Relaxed surfaces of SiO2 (I-42d)

Miller indices refer to the conventional cell with roughly a = 5.0 Å, c = 7.3 Å. A slab's termination, or an adsorbate's site, needn't be the most stable one. Unless it was free, the lattice is the bulk crystal's, which may come from another functional.

A (100) slab (40 O and 20 Si atoms), relaxed in r2SCAN with the first 20 atoms held:
60
Lattice="7.3138 0 0 0 9.8927 0 0 0 26.0859" pbc="T T F"
O 0.914 3.71 11.055
O 0.914 8.656 11.055
O 6.4 0.485 11.806
O 2.743 1.988 11.806
O 6.4 5.432 11.806
O 2.743 6.934 11.806
O 4.571 3.71 12.558
O 4.571 8.656 12.558
Si 5.485 0 13.043
Si 3.657 2.473 13.043
Si 5.485 4.946 13.043
Si 3.657 7.42 13.043
O 4.571 1.237 13.528
O 4.571 6.183 13.528
O 2.743 2.958 14.28
O 6.4 4.461 14.28
O 2.743 7.905 14.28
O 6.4 9.407 14.28
O 0.914 1.237 15.031
O 0.914 6.183 15.031
O 4.447 0.923 7.496
O 4.446 5.87 7.496
O 4.751 3.341 8.237
O 4.751 8.288 8.236
Si 3.962 2.018 8.661
Si 5.057 4.849 8.66
Si 3.962 6.964 8.66
Si 5.057 9.796 8.66
O 2.603 2.719 9.191
O 6.565 4.638 9.185
O 2.603 7.666 9.192
O 6.564 9.584 9.185
O 4.374 0.892 9.819
O 4.374 5.838 9.819
O 0.897 1.239 10.162
O 0.897 6.185 10.162
Si 0.006 0.007 10.576
Si 1.807 2.454 10.584
Si 0.006 4.953 10.576
Si 1.807 7.401 10.584
Si 1.807 2.492 15.502
Si 0.006 4.939 15.51
Si 1.807 7.438 15.502
Si 0.006 9.886 15.51
O 0.897 3.707 15.924
O 0.897 8.654 15.924
O 4.374 4.054 16.267
O 4.374 9.001 16.267
O 6.564 0.309 16.901
O 2.603 2.227 16.894
O 6.565 5.255 16.901
O 2.603 7.173 16.894
Si 5.057 0.097 17.426
Si 3.962 2.928 17.425
Si 5.057 5.043 17.426
Si 3.962 7.875 17.425
O 4.751 1.605 17.849
O 4.751 6.552 17.849
O 4.446 4.023 18.59
O 4.447 8.969 18.59
